Relaxed structures: Cmcm ScSi(010) on P63/mmc Hf(0001)

3 cells of ScSi(010) on 5 of Hf(0001), with [101] along [1-100]; the film is strained by +4.8% and −4.5% in the plane and +0.5% along its normal. The learned potential PET-MAD placed the film on the substrate, for up to three pairs of terminations. DFT then relaxed up to 6 Å on each side of the interface, with the rest of the substrate held and the rest of the film rigid, and the same atoms of each slab alone.

The interface (25 Hf, 18 Sc and 18 Si atoms), relaxed in r2SCAN+rVV10:
61
Lattice="0 5.5126 0 -7.9568 -2.7563 0 0 0 38.4" pbc="T T F"
Hf -6.369 -1.838 6.774
Hf -4.778 0.919 6.774
Hf -1.595 0.919 6.774
Hf -3.186 3.675 6.774
Hf -0.004 3.675 6.774
Hf -4.775 -0.92 9.195
Hf -6.366 1.836 9.195
Hf -3.183 1.836 9.195
Hf -0.001 1.836 9.195
Hf -1.592 4.593 9.195
Hf -6.365 -1.837 11.758
Hf -4.774 0.919 11.758
Hf -1.591 0.919 11.758
Hf -3.183 3.675 11.758
Hf 0 3.675 11.758
Hf -3.229 1.851 14.248
Hf -1.599 4.517 14.212
Hf -7.898 -0.911 14.253
Hf -4.764 -0.873 14.325
Hf -6.369 1.891 14.314
Hf -1.613 0.811 16.542
Hf -0.093 3.605 16.744
Hf -4.762 1.112 16.847
Hf -3.082 3.592 16.76
Hf -6.361 -1.62 16.884
Si -1.526 4.682 19.025
Sc -4.238 -0.709 19.223
Sc -6.837 1.992 19.222
Sc -1.501 1.961 19.173
Si -4.173 2.044 19.523
Si -6.846 -0.789 19.585
Si -2.907 0.651 21.218
Si -0.207 3.326 21.218
Si -5.514 3.354 21.252
Sc -5.529 0.61 21.844
Sc -0.243 0.572 21.796
Sc -2.853 3.386 21.786
Sc -2.848 0.589 23.976
Sc -5.5 3.346 23.976
Sc -0.195 3.346 23.976
Si -5.5 0.59 24.589
Si -0.195 0.59 24.589
Si -2.848 3.346 24.589
Si -4.176 -0.787 26.164
Si -6.828 1.969 26.164
Si -1.523 1.969 26.164
Sc -6.827 -0.788 26.777
Sc -4.175 1.968 26.777
Sc -1.523 4.724 26.777
Sc -4.176 -0.787 28.903
Sc -6.828 1.969 28.903
Sc -1.523 1.969 28.903
Si -6.829 -0.787 29.536
Si -4.176 1.969 29.536
Si -1.524 4.725 29.536
Si -2.85 0.594 31.091
Si -5.502 3.351 31.091
Si -0.198 3.351 31.091
Sc -5.503 0.595 31.6
Sc -0.199 0.595 31.6
Sc -2.851 3.351 31.6

The strained slab of Cmcm ScSi(010) alone (18 Sc and 18 Si atoms), relaxed in r2SCAN+rVV10:
36
Lattice="0 5.5126 0 -7.9568 -2.7563 0 0 0 25.6" pbc="T T F"
Sc -4.168 -0.785 6.569
Sc -6.82 1.971 6.569
Sc -1.516 1.971 6.569
Si -6.82 -0.785 7.009
Si -4.168 1.971 7.009
Si -1.516 4.728 7.009
Si -2.841 0.593 8.643
Si -5.494 3.349 8.643
Si -0.189 3.349 8.643
Sc -5.494 0.593 9.237
Sc -0.189 0.593 9.237
Sc -2.842 3.35 9.237
Sc -2.841 0.593 11.401
Sc -5.494 3.349 11.401
Sc -0.189 3.349 11.401
Si -5.494 0.593 12.014
Si -0.189 0.593 12.014
Si -2.841 3.349 12.014
Si -4.169 -0.784 13.589
Si -6.822 1.972 13.589
Si -1.517 1.972 13.589
Sc -6.821 -0.785 14.201
Sc -4.169 1.971 14.201
Sc -1.517 4.727 14.201
Sc -4.17 -0.784 16.328
Sc -6.822 1.972 16.328
Sc -1.517 1.972 16.328
Si -6.822 -0.784 16.961
Si -4.17 1.972 16.961
Si -1.518 4.729 16.961
Si -2.844 0.598 18.515
Si -5.496 3.354 18.515
Si -0.192 3.354 18.515
Sc -5.497 0.598 19.025
Sc -0.192 0.598 19.025
Sc -2.845 3.354 19.025
